Relaxed crystal structures

YPt2Cu3 (Imm2), relaxed in r2SCAN:
{"group": "Imm2", "cell": {"a": 4.815, "b": 5.457, "c": 7.216}, "sites": [["Y", "2a", 0, 0, 0], ["Pt", "4d", 0, 0.2472, 0.3597], ["Cu", "2b", 0, 0.5, 0.7817], ["Cu", "4c", 0.2497, 0, 0.6093]]}

YOs2Ir3 (P6/mmm), relaxed in r2SCAN:
{"group": "P6/mmm", "cell": {"a": 5.262, "c": 4.322}, "sites": [["Y", "1a", 0, 0, 0], ["Os", "2c", "1/3", "2/3", 0], ["Ir", "3g", 0.5, 0, 0.5]]}

YOs2B3 (Cmcm), relaxed in r2SCAN:
{"group": "Cmcm", "cell": {"a": 3.074, "b": 16.035, "c": 5.539}, "sites": [["Y", "4c", 0, 0.374, 0.25], ["Os", "4a", 0, 0, 0], ["Os", "4c", 0, 0.1602, 0.25], ["B", "4c", 0, 0.5508, 0.25], ["B", "8f", 0, 0.2468, 0.5937]]}

YIr3Si2 (Imma), relaxed in r2SCAN:
{"group": "Imma", "cell": {"a": 7.168, "b": 9.634, "c": 5.549}, "sites": [["Y", "4e", 0, 0.25, 0.7131], ["Ir", "4c", 0.25, 0.25, 0.25], ["Ir", "8f", 0.2824, 0, 0], ["Si", "8h", 0, 0.0788, 0.1976]]}

YNb2Ir3 (P4/mmm), relaxed in r2SCAN:
{"group": "P4/mmm", "cell": {"a": 3.007, "c": 11.347}, "sites": [["Y", "1a", 0, 0, 0], ["Nb", "2g", 0, 0, 0.3367], ["Ir", "2h", 0.5, 0.5, 0.188], ["Ir", "1d", 0.5, 0.5, 0.5]]}

YOs3B2 (Imma), relaxed in r2SCAN:
{"group": "Imma", "cell": {"a": 6.067, "b": 9.558, "c": 5.516}, "sites": [["Y", "4e", 0, 0.25, 0.7718], ["Os", "4c", 0.25, 0.25, 0.25], ["Os", "8f", 0.2645, 0, 0], ["B", "8h", 0, 0.0834, 0.2361]]}
